Relaxed crystal structures

NaRhS2 (R-3m), relaxed in PBE:
{"group": "R-3m", "cell": {"a": 3.642, "c": 18.84}, "sites": [["Na", "3a", 0, 0, 0], ["Rh", "3b", 0, 0, 0.5], ["S", "6c", 0, 0, 0.229]]}

Na2PtS3 (C2/m), relaxed in PBE:
{"group": "C2/m", "cell": {"a": 6.47, "b": 11.217, "c": 6.885, "beta": 108.65}, "sites": [["Pt", "4g", 0, 0.1671, 0], ["Na", "2b", 0, 0.5, 0], ["Na", "2c", 0, 0, 0.5], ["Na", "4h", 0, 0.3429, 0.5], ["S", "4i", 0.1976, 0, 0.2023], ["S", "8j", 0.2547, 0.3133, 0.2022]]}

Na3LiPt2S6 (C2/m), relaxed in PBE:
{"group": "C2/m", "cell": {"a": 6.365, "b": 11.023, "c": 6.815, "beta": 108.21}, "sites": [["Pt", "4g", 0, 0.1668, 0], ["Li", "2b", 0, 0.5, 0], ["Na", "2c", 0, 0, 0.5], ["Na", "4h", 0, 0.3377, 0.5], ["S", "4i", 0.2107, 0, 0.1977], ["S", "8j", 0.244, 0.3216, 0.1972]]}

Na2PdS2 (Cmc21), relaxed in PBE:
{"group": "Cmc2_1", "cell": {"a": 3.584, "b": 10.431, "c": 10.998}, "sites": [["Pd", "4a", 0, 0.1337, 0.25], ["S", "4a", 0, 0.7167, 0.3687], ["S", "4a", 0, 0.5491, 0.1333], ["Na", "4a", 0, 0.4296, 0.3755], ["Na", "4a", 0, 0.8287, 0.0866]]}
